Zr3AuN (Pm-3m)

This crystal was derived from Ti3AuN (Pm-3m; itself a constructed crystal) by replacing Ti by Zr.

How was it computed?
r2SCAN: meta-GGA DFT (VASP), gave the structure
HSE06: hybrid DFT (VASP), at the r2SCAN geometry
PBEsol: plane-wave DFT (VASP), relaxed for itself
MACE-MPA-0: machine-learned potential, relaxed for itself

Computing times, on virtual CPUs of a shared Intel Xeon server
Method | k-points | One run
r2SCAN (VASP) | 9×9×9 | 1.7 min on 1 CPU
PBEsol (VASP) | 9×9×9 | 36 s on 1 CPU
v2-sregTM (VASP) | 9×9×9 | 81 s on 1 CPU
r2SCAN+SOC (VASP) | 9×9×9 | 4.7 min on 2 CPUs
revTPSS (VASP) | 9×9×9 | 2.6 min on 1 CPU
HSE06 (VASP) | 8×8×8 | 6.8 min on 16 CPUs
MACE-MPA-0 | n/a | under 1 s on 1 CPU
One run is the wall time to compute the 5-atom cell from scratch, at fixed geometry with those k-points, plus any analysis of its bands, orbitals and charges, which differs between methods. HSE06 (VASP) takes its exact exchange from every second k-point along each axis.

A machine-learned potential finds that this structure, once disturbed, distorts and gains at least 10 meV per atom. HSE06 tends to make a metal's bands too wide and its moments too large, so a GGA is often nearer to measurement. The density of states is a broadened average over interpolated bands, and can be 20% or more from the value at the Fermi level itself.

Where are the atoms?
Cubic, Pm-3m (No. 221), with a = 4.446 Å
N 1b (1/2, 1/2, 1/2)
Zr 3c (0, 1/2, 1/2)
Au 1a (0, 0, 0)

What does the calculation predict?
Property | r2SCAN | HSE06 | PBEsol | MACE-MPA-0
Formation energy (eV/atom) | −1.098 | n/a | −1.089 | −0.986
Volume per atom (Å³) | 17.58 | n/a | 17.16 | 17.63
Bulk modulus (GPa) | 170 | n/a | 173 | 141
Density of states at E_F (states/eV per atom) | 0.61 | 0.36 | 0.71 | n/a
Shear modulus (GPa) | 80 | n/a | 78 | 58
Debye temperature from elasticity (K) | 378 | n/a | 372 | 323
Highest phonon at Γ (cm⁻¹) | n/a | n/a | 592 | 346

It has no band gap in r2SCAN, and the states at the Fermi level are mainly Zr d. It has none in HSE06 either.

What is known of its stability?
At 0 K, PBEsol finds no imaginary vibration at the zone centre, though MACE-MPA-0 finds it unstable, with imaginary vibration in a supercell of 40 atoms (down to 44i cm⁻¹).